Relaxed structures from a DFT study of one H2 molecule in amorphous TiO2

They can include metastable forms, forms that only their symmetry keeps from distorting, and reference structures, such as a clean host or a free molecule. Many lattices were held, and may come from another functional. Learned potentials proposed many of the starting structures, and made any amorphous part.

A cell of the film with one added H2 (2 H, 72 O and 36 Ti atoms), relaxed in r2SCAN+rVV10:
110
Lattice="10.6624 0.0997 0.0212 0.0999 10.5433 0.1123 0.0217 0.1179 11.0755" pbc="T T T"
O 2.208 4.591 0.06
O 4.384 5.943 0.105
O 8.002 9.899 0.127
Ti 6.994 3.578 0.177
O 7.495 5.624 0.331
O 0.275 9.06 0.341
O 3.195 9.13 0.482
Ti 9.118 6.422 0.588
Ti 5.076 8.812 0.936
H 1.341 0.606 0.983
O 9.673 1.136 1.028
O 10.288 5.094 1.025
Ti 9.807 2.927 1.125
Ti 9.377 9.908 1.3
H 1.883 0.661 1.496
O 5.606 3.855 1.541
Ti 1.647 8.614 1.562
Ti 1.397 4.973 1.72
O 9.082 7.875 1.73
O 1.539 6.854 1.788
O 0.854 3.05 1.948
O 8.087 3.456 1.885
Ti 4.73 5.546 1.928
O 5.935 9.862 2.098
O 4.478 7.476 2.29
O 3.286 4.927 2.754
O 0.294 9.165 2.87
O 2.684 9.347 2.999
Ti 6.63 3.419 3.139
O 8.648 10.004 3.061
O 4.159 1.038 3.202
O 6.112 5.493 3.344
O 6.913 1.627 3.426
O 9.074 6.108 3.541
Ti 5.701 0.161 3.592
O 9.681 2.146 3.563
O 0.78 4.801 3.558
Ti 9.374 8.111 3.58
O 1.652 1.264 3.732
Ti 0.625 2.853 3.869
Ti 3.727 8.093 3.955
O 4.824 3.269 4.333
O 7.693 7.903 4.347
Ti 8.667 0.779 4.364
Ti 1.276 10.032 4.366
O 5.15 8.993 4.476
Ti 7.439 5.969 4.613
Ti 3.406 1.681 4.708
O 7.592 3.959 4.654
Ti 3.764 4.587 4.893
Ti 10.355 5.625 4.924
O 3.836 6.529 4.952
O 10.557 7.53 4.98
O 10.243 10.367 5.131
O 2.408 3.323 5.158
O 2.183 8.61 5.221
O 7.159 10.324 5.165
O 10.451 3.677 5.524
O 4.77 0.838 5.652
O 2.156 0.566 5.91
Ti 6.754 8.649 5.852
O 8.787 5.577 6.029
O 6.319 6.713 5.971
O 1.205 5.602 6.138
O 8.469 1.634 6.167
Ti 8.46 3.602 6.343
Ti 1.289 7.524 6.534
O 4.477 4.778 6.653
Ti 4.606 6.892 6.947
O 8.284 8.872 6.924
O 5.227 8.749 7.013
Ti 0.978 4.04 7.261
Ti 5.049 0.289 7.365
O 7.062 3.823 7.353
O 2.858 7.103 7.352
Ti 8.664 0.226 7.613
Ti 1.544 0.404 7.611
O 1.184 9.16 7.622
O 10.562 7.239 7.827
O 10.38 1.087 7.861
O 9.837 3.782 7.913
O 5.115 2.066 8.039
O 1.798 2.486 8.031
Ti 5.324 3.805 8.115
Ti 8.926 7.748 8.339
O 6.816 10.506 8.262
O 3.553 10.583 8.336
O 1.495 4.918 8.701
O 7.399 6.828 8.742
O 4.769 6.492 8.773
O 9.502 9.451 8.933
O 8.321 1.376 9.094
Ti 9.833 2.499 9.216
O 3.741 4.172 9.176
Ti 0.636 8.61 9.515
O 6.205 4.433 9.743
O 1.554 10.351 9.699
Ti 2.239 3.212 9.828
Ti 3.094 5.924 9.768
O 1.951 7.412 9.897
Ti 6.245 6.407 10.042
Ti 6.837 0.482 10.09
O 9.715 7.32 10.166
Ti 3.328 10.645 10.244
O 0.485 2.663 10.431
O 3.175 1.834 10.542
O 5.204 10.267 10.473
O 8.802 3.407 10.575
O 6.527 1.979 10.999
O 6.226 7.927 11.088

A cell of the film with one added H2 (2 H, 72 O and 36 Ti atoms), relaxed in r2SCAN+rVV10:
110
Lattice="10.6624 0.0997 0.0212 0.0999 10.5433 0.1123 0.0217 0.1179 11.0755" pbc="T T T"
O 4.381 5.948 0.101
Ti 7 3.581 0.203
O 7.483 5.644 0.332
O 0.274 9.067 0.337
O 3.146 9.173 0.485
Ti 9.114 6.429 0.591
Ti 5.043 8.797 0.871
O 9.695 1.142 1.039
O 10.285 5.097 1.019
Ti 9.802 2.937 1.119
Ti 9.375 9.925 1.296
O 5.617 3.883 1.554
Ti 1.62 8.593 1.562
H 3.708 2.708 1.738
Ti 1.395 4.964 1.712
O 9.074 7.886 1.728
H 3.063 2.346 1.781
O 1.507 6.84 1.79
O 0.838 3.053 1.945
O 8.099 3.467 1.891
Ti 4.736 5.574 1.933
O 5.981 9.814 1.984
O 4.467 7.501 2.267
O 3.29 4.97 2.751
O 0.279 9.188 2.852
O 2.669 9.344 2.98
O 8.608 10.009 3.059
Ti 6.624 3.416 3.159
O 4.256 0.86 3.348
O 6.936 1.631 3.407
O 6.098 5.51 3.369
O 9.072 6.119 3.536
O 9.706 2.141 3.585
O 0.787 4.796 3.555
Ti 9.367 8.128 3.578
Ti 5.95 10.611 3.606
O 1.703 1.27 3.68
Ti 0.657 2.853 3.869
Ti 3.735 8.106 3.955
O 4.827 3.243 4.288
Ti 1.309 10.058 4.335
Ti 8.703 0.791 4.389
O 7.695 7.911 4.357
O 5.18 8.985 4.466
Ti 7.441 5.982 4.615
Ti 3.445 1.661 4.745
O 7.599 3.966 4.65
Ti 3.79 4.581 4.89
Ti 10.356 5.628 4.911
O 3.846 6.532 4.945
O 10.567 7.535 4.965
O 2.427 3.322 5.139
O 10.258 10.361 5.114
O 2.202 8.621 5.204
O 7.149 10.333 5.175
O 10.463 3.679 5.522
O 2.124 0.568 5.88
O 4.728 0.986 5.88
Ti 6.746 8.655 5.874
O 8.792 5.577 6.026
O 6.322 6.719 5.979
O 1.201 5.611 6.13
O 8.475 1.632 6.164
Ti 8.456 3.603 6.341
Ti 1.291 7.535 6.513
O 4.483 4.741 6.643
Ti 4.605 6.867 6.94
O 8.303 8.855 6.911
O 5.224 8.748 7.027
Ti 0.967 4.05 7.248
O 7.044 3.798 7.334
O 2.86 7.111 7.332
Ti 5.05 0.263 7.47
Ti 8.649 0.21 7.631
Ti 1.507 0.408 7.591
O 1.166 9.162 7.596
O 10.574 7.239 7.832
O 10.361 1.099 7.869
O 9.824 3.799 7.905
O 1.785 2.495 8.007
Ti 5.335 3.747 8.168
O 5.222 1.999 8.299
Ti 8.932 7.735 8.33
O 6.862 10.439 8.289
O 3.495 10.591 8.318
O 1.492 4.925 8.692
O 7.417 6.786 8.717
O 4.765 6.471 8.761
O 9.503 9.447 8.93
O 8.294 1.399 9.094
Ti 9.807 2.514 9.207
O 3.734 4.154 9.173
Ti 0.631 8.604 9.504
O 6.206 4.417 9.747
O 1.508 10.346 9.677
Ti 2.207 3.22 9.808
Ti 3.093 5.919 9.769
O 1.965 7.416 9.89
Ti 6.252 6.395 10.014
Ti 6.819 0.511 10.095
O 9.711 7.322 10.166
Ti 3.283 10.641 10.222
O 0.459 2.69 10.414
O 5.169 10.275 10.421
O 3.078 1.809 10.542
O 8.787 3.419 10.575
O 6.204 7.945 11.004
O 6.532 1.979 11.069
O 2.223 4.712 11.125
O 8.034 10.047 11.181

A cell of the film with one added H2 (2 H, 72 O and 36 Ti atoms), relaxed in r2SCAN+rVV10:
110
Lattice="10.6624 0.0997 0.0212 0.0999 10.5433 0.1123 0.0217 0.1179 11.0755" pbc="T T T"
Ti 7.013 3.585 0.126
O 8.007 9.909 0.131
O 7.541 5.632 0.286
O 6.195 7.76 0.292
O 0.305 9.12 0.381
Ti 9.141 6.44 0.603
O 3.148 9.233 0.56
O 9.691 1.144 1.021
Ti 9.832 2.938 1.027
O 10.269 5.077 0.995
Ti 5.045 8.866 1.023
Ti 9.383 9.928 1.314
O 5.614 3.885 1.491
Ti 1.633 8.604 1.612
Ti 1.427 4.964 1.662
O 9.096 7.898 1.742
O 8.082 3.441 1.827
O 1.474 6.847 1.791
O 0.858 3.035 1.888
Ti 4.689 5.583 1.851
O 5.923 9.908 2.16
O 4.367 7.491 2.326
O 3.255 4.939 2.69
O 0.284 9.175 2.901
Ti 6.63 3.439 3.077
O 2.653 9.372 3.066
O 8.639 10.014 3.071
O 4.126 1.059 3.224
O 6.116 5.514 3.306
O 6.888 1.645 3.443
O 9.644 2.141 3.541
O 0.765 4.771 3.517
O 9.061 6.114 3.515
Ti 9.371 8.118 3.593
Ti 5.67 0.198 3.657
O 1.628 1.279 3.761
Ti 0.58 2.83 3.798
Ti 3.704 8.107 4.002
O 4.765 3.3 4.298
Ti 8.649 0.777 4.355
O 7.683 7.903 4.364
Ti 1.275 10.023 4.423
O 5.143 8.992 4.496
O 7.57 3.957 4.623
Ti 7.434 5.957 4.576
Ti 3.382 1.69 4.729
Ti 3.742 4.596 4.932
Ti 10.371 5.624 4.886
O 3.828 6.54 5.023
O 10.554 7.514 4.975
O 7.156 10.323 5.201
O 10.226 10.364 5.153
O 2.4 3.324 5.312
O 2.164 8.568 5.282
O 10.47 3.651 5.48
O 4.775 0.856 5.638
O 2.181 0.513 5.905
Ti 6.773 8.639 5.876
O 8.806 5.544 5.99
O 6.34 6.69 6.009
O 1.241 5.572 6.08
O 8.47 1.631 6.158
Ti 8.474 3.593 6.301
O 4.512 4.748 6.647
Ti 1.289 7.448 6.592
Ti 4.639 6.908 6.929
O 8.315 8.85 6.923
O 5.186 8.721 6.997
Ti 1.073 3.901 7.1
Ti 5.061 0.328 7.37
O 7.113 3.826 7.355
O 2.831 6.927 7.536
Ti 8.678 0.197 7.56
Ti 1.582 0.367 7.627
O 1.268 9.11 7.69
O 10.409 1.024 7.808
O 9.936 3.672 7.815
O 10.542 7.226 7.772
O 5.161 2.073 8.033
O 1.848 2.424 8.021
Ti 5.36 3.827 8.122
O 6.808 10.472 8.24
Ti 8.904 7.745 8.41
O 3.589 10.591 8.366
O 1.55 4.865 8.584
H 8.483 5.5 8.717
H 9.231 5.473 8.743
O 4.802 6.466 8.736
O 7.216 7.268 8.915
O 9.53 9.44 8.92
O 8.345 1.326 9.051
Ti 9.872 2.44 9.154
O 3.791 4.139 9.186
Ti 3.005 5.986 9.44
Ti 0.65 8.656 9.562
O 6.268 4.517 9.702
O 1.564 10.395 9.72
Ti 2.267 3.248 9.835
O 1.934 7.432 9.95
Ti 6.844 0.462 10.066
Ti 6.169 6.472 10.155
O 9.767 7.37 10.195
Ti 3.338 10.678 10.283
O 0.484 2.665 10.384
O 8.805 3.38 10.493
O 5.216 10.229 10.505
O 3.14 1.844 10.624
O 6.511 2 10.901
O 2.173 4.745 11.055
O 4.385 6.081 11.131

A cell of the film with one added H2 (2 H, 72 O and 36 Ti atoms), relaxed in r2SCAN+rVV10:
110
Lattice="10.6624 0.0997 0.0212 0.0999 10.5433 0.1123 0.0217 0.1179 11.0755" pbc="T T T"
O 2.187 4.576 0.102
O 8.012 9.88 0.127
Ti 6.975 3.599 0.185
O 4.49 5.943 0.175
O 7.493 5.632 0.311
O 0.307 9.052 0.312
O 3.201 9.128 0.43
Ti 9.132 6.393 0.574
Ti 5.082 8.822 0.907
O 9.655 1.112 1.07
O 10.298 5.087 1.065
Ti 9.824 2.889 1.162
Ti 9.404 9.877 1.276
O 5.602 3.851 1.549
Ti 1.673 8.59 1.519
O 9.097 7.844 1.72
Ti 1.398 4.967 1.783
O 1.576 6.837 1.799
O 8.078 3.461 1.879
O 0.864 3.05 1.963
Ti 4.763 5.551 2.024
O 5.937 9.866 2.074
O 4.486 7.493 2.258
O 3.288 4.899 2.767
O 0.308 9.143 2.826
O 2.711 9.398 2.897
O 8.662 9.974 3.042
Ti 6.648 3.409 3.129
O 4.195 1.071 3.213
O 6.159 5.504 3.329
O 6.925 1.623 3.408
O 9.691 2.16 3.525
Ti 5.711 0.156 3.572
O 0.81 4.806 3.607
O 9.117 6.095 3.564
Ti 9.398 8.098 3.557
O 1.696 1.3 3.667
Ti 0.643 2.848 3.868
Ti 3.721 8.116 3.928
Ti 8.689 0.767 4.33
O 7.726 7.895 4.328
Ti 1.298 10.074 4.261
O 4.815 3.314 4.395
O 5.144 9.005 4.484
O 7.62 3.967 4.619
Ti 7.472 5.969 4.626
Ti 3.426 1.694 4.72
O 3.863 6.517 4.842
Ti 3.718 4.604 4.942
Ti 10.356 5.616 4.976
O 10.562 7.524 5.008
O 2.131 8.618 5.057
O 7.181 10.323 5.126
O 10.272 10.393 5.069
O 2.376 3.302 5.188
O 10.422 3.66 5.517
O 4.801 0.864 5.67
O 2.171 0.548 5.846
Ti 6.811 8.671 5.834
O 6.326 6.732 5.943
O 8.782 5.574 6.046
O 8.455 1.608 6.143
O 1.207 5.583 6.248
Ti 8.393 3.532 6.333
Ti 1.277 7.575 6.458
O 4.389 4.842 6.713
O 8.345 8.881 6.906
Ti 4.679 6.958 6.969
O 5.367 8.803 7.048
O 2.99 7.486 7.066
Ti 0.89 3.894 7.214
O 6.944 3.804 7.271
Ti 5.083 0.302 7.37
O 1.116 9.17 7.518
Ti 8.722 0.216 7.638
Ti 1.554 0.391 7.559
O 10.399 1.081 7.836
O 9.683 3.657 7.818
O 10.641 7.244 7.883
O 1.867 2.416 7.977
O 5.069 2.075 8.095
Ti 5.277 3.812 8.137
H 2.757 5.468 8.18
H 2.488 6.17 8.211
Ti 8.968 7.732 8.321
O 3.564 10.552 8.274
O 6.867 10.562 8.271
O 7.435 6.808 8.698
O 1.021 4.549 8.835
O 4.76 6.552 8.79
O 9.517 9.426 8.948
O 8.379 1.353 9.151
Ti 9.787 2.54 9.267
O 3.66 4.164 9.252
Ti 0.672 8.556 9.466
O 1.57 10.274 9.617
O 6.186 4.441 9.725
Ti 2.133 3.169 9.798
O 1.993 7.369 9.901
Ti 3.161 5.872 10.026
Ti 6.272 6.434 10.002
Ti 6.853 0.479 10.097
O 9.727 7.294 10.159
Ti 3.334 10.625 10.188
O 5.213 10.293 10.448
O 0.458 2.515 10.497
O 3.064 1.765 10.562
O 8.812 3.448 10.596
O 6.557 1.995 10.99
O 6.234 7.963 11.024

A cell of the film with one added H2 (2 H, 72 O and 36 Ti atoms), relaxed in r2SCAN+rVV10:
110
Lattice="10.6624 0.0997 0.0212 0.0999 10.5433 0.1123 0.0217 0.1179 11.0755" pbc="T T T"
O 2.258 4.63 0.142
O 4.399 5.967 0.083
O 7.991 9.933 0.148
Ti 7.073 3.6 0.162
O 7.495 5.648 0.321
O 0.269 9.054 0.314
O 3.201 9.165 0.477
Ti 9.135 6.409 0.592
Ti 5.104 8.85 0.911
O 9.724 1.112 1.095
O 10.307 5.089 1.071
Ti 9.852 2.912 1.191
Ti 9.385 9.908 1.304
Ti 1.651 8.57 1.488
O 5.677 3.927 1.558
O 9.069 7.858 1.73
Ti 1.395 4.97 1.781
O 1.544 6.841 1.81
O 8.123 3.482 1.892
Ti 4.773 5.582 1.899
O 0.924 3.061 2.04
O 5.983 9.845 2.095
O 4.521 7.503 2.276
O 3.337 4.967 2.723
O 0.272 9.164 2.785
O 2.656 9.323 2.921
O 8.643 9.982 3.063
O 4.181 0.988 3.169
Ti 6.669 3.408 3.157
O 6.978 1.611 3.378
Ti 5.741 0.164 3.58
O 9.737 2.172 3.596
O 0.761 4.851 3.605
O 5.93 5.441 3.555
O 9.033 6.121 3.582
Ti 9.34 8.113 3.578
O 1.672 1.212 3.804
Ti 0.688 2.88 3.939
Ti 3.743 8.139 3.928
Ti 1.231 9.999 4.215
O 4.984 3.16 4.319
Ti 8.691 0.793 4.354
O 7.679 7.906 4.379
O 5.178 9.001 4.466
O 7.669 3.973 4.637
Ti 3.479 1.728 4.661
Ti 4.024 4.644 4.703
Ti 7.438 5.975 4.692
O 2.579 3.441 4.795
O 3.797 6.602 4.945
O 10.601 7.569 4.936
Ti 10.351 5.648 4.959
O 10.255 10.36 5.093
O 2.225 8.786 5.235
O 7.199 10.334 5.159
O 4.83 0.818 5.604
O 10.519 3.701 5.612
Ti 6.744 8.694 5.875
O 6.326 6.767 6.02
O 2.274 1.024 6.13
O 8.461 1.65 6.147
O 8.769 5.596 6.074
O 1.057 5.701 6.273
Ti 8.455 3.575 6.362
Ti 1.294 7.657 6.521
O 4.572 4.836 6.555
H 2.468 3.655 6.669
Ti 4.589 6.93 6.921
O 5.209 8.793 7.02
O 8.265 8.91 6.97
O 7.022 3.805 7.31
H 2.736 4.038 7.27
O 2.831 7.152 7.327
Ti 5.013 0.359 7.352
Ti 0.773 4.263 7.482
Ti 8.642 0.25 7.633
O 1.209 9.26 7.618
Ti 1.555 0.53 7.657
O 10.329 1.066 7.794
O 10.6 7.371 7.876
O 5.011 2.152 7.966
O 9.686 3.814 8.027
Ti 5.303 3.875 8.099
O 6.776 10.624 8.261
O 1.375 2.53 8.385
Ti 8.926 7.787 8.377
O 3.548 10.628 8.391
O 4.751 6.468 8.737
O 7.4 6.836 8.727
O 1.411 5.069 8.888
O 9.477 9.477 8.986
O 8.389 1.383 9.14
O 3.644 4.171 9.136
Ti 9.976 2.444 9.238
Ti 0.648 8.658 9.483
O 6.199 4.442 9.734
O 1.53 10.418 9.737
Ti 3.085 5.961 9.783
O 1.988 7.483 9.931
Ti 2.203 3.242 10.019
Ti 6.242 6.413 10.016
Ti 6.85 0.534 10.107
Ti 3.222 0.142 10.167
O 9.718 7.298 10.17
O 5.206 10.325 10.5
O 0.458 2.751 10.646
O 8.836 3.371 10.613
O 3.121 1.846 10.699
O 6.511 2.02 11.005
O 6.221 7.95 11.04

A cell of the film with one added H2 (2 H, 72 O and 36 Ti atoms), relaxed in r2SCAN+rVV10:
110
Lattice="10.7919 -0.0655 -0.2693 -0.0672 10.9667 -0.2822 -0.2748 -0.2858 10.7165" pbc="T T T"
O 9.619 9.523 -0.267
O 10.617 1.474 -0.201
O 7.005 10.345 -0.1
O 8.329 5.295 -0.006
O 1.119 6.569 0.015
Ti 3.151 10.066 -0.019
Ti 7.207 3.368 0.138
O 1.506 10.663 0.061
O 2.636 2.59 0.248
Ti 6.538 6.62 0.207
Ti 4.143 3.639 0.407
O 5.919 4.851 0.429
Ti 10.618 10.781 0.523
O 4.21 0.585 0.731
Ti 0.975 2.903 0.796
O 6.722 1.649 0.946
O 5.459 7.801 1.018
O 3.185 6.576 1.289
O 10.284 6.03 1.422
O 9.175 0.675 1.737
O 3.242 9.346 1.685
O 8.163 3.488 1.752
O 7.664 6.906 1.82
O 1.712 4.397 1.928
Ti 7.388 0.035 2.007
Ti 8.728 5.31 2.027
Ti 1.495 6.32 1.985
O 4.538 3.58 2.224
O 0.466 2.34 2.529
Ti 4.937 8.683 2.527
O 0.417 10.169 2.477
O 5.803 10.209 2.458
O 8.283 9.584 2.924
Ti 9.185 2.204 2.974
O 1.455 7.812 3.053
O 9.919 4.05 3.153
O 7.421 1.397 3.309
Ti 2.182 9.623 3.318
Ti 1.132 3.857 3.65
Ti 7.849 7.729 3.632
Ti 10.002 9.935 3.691
O 1.027 5.683 3.95
O 8.385 5.845 3.876
O 5.941 7.659 3.854
O 9.857 8.023 3.867
Ti 4.509 3.841 3.964
O 10.098 0.921 4.133
O 3.934 5.659 4.103
O 3.702 8.674 4.06
O 2.884 0.309 4.15
O 2.719 3.165 4.458
O 4.981 2.05 4.67
O 1.022 9.476 4.838
O 8.635 2.745 4.852
O 6.118 4.327 4.863
Ti 0.685 7.398 4.876
Ti 9.464 4.655 4.979
Ti 6.802 1.714 5.069
Ti 4.2 7.101 5.077
Ti 3.123 1.491 5.425
O 0.285 3.571 5.519
O 7.893 8.222 5.472
Ti 10.43 1.872 5.748
O 10.293 6.221 5.705
O 2.416 7.196 5.708
O 9.685 10.284 5.699
O 7.059 0.098 5.805
O 1.357 1.119 6.256
Ti 8.02 9.756 6.443
O 8.438 4.741 6.467
Ti 6.557 4.636 6.6
O 4.851 5.88 6.654
O 4.192 0.792 6.797
O 6.617 2.625 6.75
O 4.339 8.242 6.933
Ti 0.752 10.309 6.881
Ti 9.029 6.76 7.086
O 0.597 8.318 7.088
O 9.601 2.139 7.315
O 3.664 3.251 7.272
O 7.123 6.438 7.272
O 2.567 9.875 7.366
Ti 2.302 7.947 7.536
Ti 4.555 10.142 7.523
O 6.393 9.182 7.716
O 8.848 8.46 7.788
Ti 5.208 2.299 7.907
Ti 5.736 7.372 8.005
H 1.507 3.055 8.139
Ti 3.895 4.906 8.065
O 2.451 6.115 8.122
O 5.716 4.177 8.309
H 0.975 3.501 8.408
O 8.309 -0.159 8.53
O 0.131 0.117 8.519
O 5.76 0.61 8.547
O 9.727 6.033 8.526
Ti 9.354 1.265 8.868
O 4.783 6.478 9.311
Ti 7.885 9.171 9.349
O 4.324 9.821 9.285
O 7.964 2.402 9.581
O 7.054 7.513 9.622
O 2.483 8.171 9.561
O 3.217 4.572 9.903
O 4.998 2.384 9.972
Ti 9.883 5.341 10.196
Ti 2.605 6.428 10.199
Ti 5.404 0.416 10.424
O -0.241 3.777 10.409

A cell of the film with one added H2 (2 H, 72 O and 36 Ti atoms), relaxed in r2SCAN+rVV10:
110
Lattice="10.7919 -0.0655 -0.2693 -0.0672 10.9667 -0.2822 -0.2748 -0.2858 10.7165" pbc="T T T"
O 9.615 9.529 -0.275
O 10.644 1.471 -0.199
O 7.004 10.344 -0.1
O 8.346 5.271 -0.007
O 1.117 6.581 0.023
Ti 3.155 10.041 -0.024
Ti 7.225 3.361 0.135
O 1.511 10.644 0.057
Ti 6.545 6.631 0.217
O 2.676 2.605 0.376
Ti 4.185 3.675 0.423
O 5.927 4.856 0.424
Ti 10.626 10.774 0.52
O 4.212 0.56 0.732
Ti 0.991 2.912 0.823
O 6.725 1.642 0.95
O 5.463 7.804 1.024
O 3.192 6.549 1.279
O 10.292 6.006 1.421
O 9.184 0.669 1.742
O 3.244 9.328 1.684
O 8.176 3.475 1.752
O 7.671 6.896 1.817
Ti 7.39 0.043 2.004
O 1.699 4.409 1.952
Ti 8.734 5.297 2.027
Ti 1.498 6.323 1.987
O 4.581 3.606 2.241
O 0.46 2.346 2.542
Ti 4.943 8.691 2.534
O 0.419 10.159 2.47
O 5.805 10.217 2.461
O 8.281 9.577 2.927
Ti 9.196 2.194 2.99
O 1.463 7.808 3.06
O 9.915 4.044 3.173
O 7.432 1.397 3.318
Ti 2.182 9.617 3.315
Ti 7.855 7.723 3.639
Ti 1.132 3.867 3.67
Ti 9.999 9.935 3.682
O 8.38 5.836 3.879
O 5.944 7.659 3.852
O 9.858 8.018 3.864
Ti 4.517 3.847 3.975
O 1.019 5.689 3.966
O 2.873 0.312 4.13
O 10.117 0.917 4.141
O 3.94 5.664 4.105
O 3.708 8.683 4.066
O 2.723 3.165 4.455
O 4.985 2.048 4.663
O 1.018 9.477 4.833
O 8.648 2.728 4.882
O 6.128 4.321 4.876
Ti 0.678 7.398 4.89
Ti 9.455 4.653 4.991
Ti 6.801 1.709 5.076
Ti 4.206 7.104 5.078
Ti 3.127 1.485 5.411
O 0.297 3.579 5.539
O 7.895 8.202 5.479
O 10.281 6.216 5.711
O 2.42 7.193 5.702
O 9.676 10.27 5.692
O 7.059 0.09 5.802
Ti 10.452 1.881 5.761
O 1.363 1.11 6.264
Ti 8.014 9.748 6.442
O 8.433 4.732 6.482
Ti 6.553 4.626 6.614
O 4.849 5.871 6.655
O 4.205 0.768 6.761
O 6.604 2.61 6.764
O 4.339 8.227 6.934
Ti 0.738 10.282 6.867
Ti 9.02 6.756 7.094
O 0.59 8.295 7.063
O 3.637 3.247 7.255
O 7.117 6.425 7.291
O 2.561 9.85 7.344
O 9.706 2.17 7.368
Ti 2.299 7.931 7.527
Ti 4.55 10.129 7.518
O 6.388 9.178 7.709
O 8.843 8.459 7.791
Ti 5.179 2.29 7.907
Ti 5.727 7.363 8.016
Ti 3.877 4.894 8.05
O 2.432 6.099 8.115
O 5.692 4.161 8.312
O 8.302 -0.154 8.52
O 0.11 0.058 8.52
O 5.738 0.608 8.548
H 2.586 1.203 8.526
O 9.723 6.038 8.536
Ti 9.381 1.251 8.879
H 2.573 1.377 9.252
O 4.767 6.472 9.314
Ti 7.882 9.179 9.343
O 4.327 9.802 9.28
O 7.984 2.389 9.59
O 7.044 7.517 9.626
O 2.481 8.155 9.55
O 3.201 4.548 9.889
O 5.005 2.384 9.988
Ti 9.902 5.317 10.19
Ti 2.604 6.412 10.191
Ti 5.399 0.409 10.426
O -0.175 3.772 10.374

A cell of the film with one added H2 (2 H, 72 O and 36 Ti atoms), relaxed in r2SCAN+rVV10:
110
Lattice="10.7919 -0.0655 -0.2693 -0.0672 10.9667 -0.2822 -0.2748 -0.2858 10.7165" pbc="T T T"
O 9.631 9.514 -0.27
O 10.621 1.474 -0.193
O 7.008 10.327 -0.102
O 8.347 5.274 -0.013
O 1.133 6.562 0.027
Ti 3.154 10.081 -0.025
Ti 7.217 3.357 0.135
O 1.512 10.685 0.077
O 2.653 2.575 0.242
Ti 6.555 6.608 0.186
Ti 4.155 3.634 0.411
O 5.929 4.841 0.428
Ti 10.617 10.779 0.529
O 4.239 0.578 0.733
Ti 0.998 2.899 0.79
O 6.738 1.638 0.929
O 5.468 7.791 0.985
O 3.192 6.595 1.317
O 10.292 5.995 1.416
O 9.169 0.674 1.732
O 3.239 9.349 1.673
O 8.158 3.485 1.757
O 7.669 6.9 1.804
O 1.73 4.383 1.93
Ti 7.375 0.026 2.019
Ti 8.726 5.304 2.025
Ti 1.498 6.312 1.992
O 4.557 3.54 2.225
O 0.461 2.338 2.526
Ti 4.922 8.632 2.497
O 0.417 10.179 2.486
O 5.807 10.158 2.465
O 8.293 9.582 2.902
Ti 9.183 2.193 2.965
O 1.404 7.811 3.037
O 9.917 4.044 3.158
O 7.409 1.399 3.304
Ti 2.175 9.605 3.304
Ti 1.128 3.849 3.647
Ti 7.836 7.731 3.629
Ti 9.999 9.928 3.7
O 5.915 7.607 3.828
O 1.024 5.677 3.948
O 8.379 5.848 3.878
O 9.834 8.02 3.893
Ti 4.516 3.788 3.967
O 3.656 8.576 4.009
O 10.076 0.919 4.139
O 3.921 5.597 4.106
O 2.916 0.249 4.213
O 2.71 3.13 4.449
O 4.975 2.021 4.706
O 1.022 9.455 4.834
O 8.635 2.762 4.859
O 6.135 4.268 4.863
Ti 0.681 7.397 4.881
Ti 9.463 4.663 4.981
Ti 6.839 1.801 5.076
Ti 4.185 7.038 5.068
H 4.755 9.821 5.24
Ti 3.104 1.489 5.447
O 7.818 8.306 5.428
H 5.405 10.182 5.361
O 0.289 3.576 5.523
O 10.29 6.22 5.713
O 2.408 7.161 5.714
O 9.708 10.27 5.703
O 7.188 0.214 5.827
Ti 10.435 1.88 5.751
O 1.34 1.117 6.253
O 8.441 4.736 6.477
Ti 8.037 9.781 6.455
Ti 6.552 4.637 6.611
O 4.857 5.866 6.64
O 6.606 2.64 6.789
O 4.112 0.881 6.907
Ti 0.751 10.296 6.884
O 4.311 8.205 6.975
Ti 9.041 6.742 7.106
O 0.601 8.31 7.087
O 7.126 6.453 7.237
O 9.682 2.168 7.349
O 3.62 3.293 7.307
O 2.574 9.868 7.328
Ti 2.308 7.933 7.543
Ti 4.544 10.153 7.498
O 6.391 9.187 7.706
O 8.847 8.457 7.764
Ti 5.181 2.304 7.927
Ti 5.739 7.381 7.997
Ti 3.891 4.917 8.081
O 2.437 6.117 8.148
O 5.709 4.198 8.32
O 8.327 -0.159 8.549
O 0.143 0.096 8.533
O 5.78 0.611 8.527
O 9.736 6.037 8.546
Ti 9.376 1.269 8.881
O 4.791 6.489 9.312
O 4.316 9.836 9.264
Ti 7.896 9.169 9.351
O 7.984 2.404 9.579
O 7.077 7.5 9.606
O 2.48 8.181 9.567
O 3.22 4.582 9.932
O 5.004 2.378 9.968
Ti 9.909 5.308 10.197
Ti 2.62 6.443 10.218
Ti 5.421 0.402 10.403
O -0.18 3.76 10.362
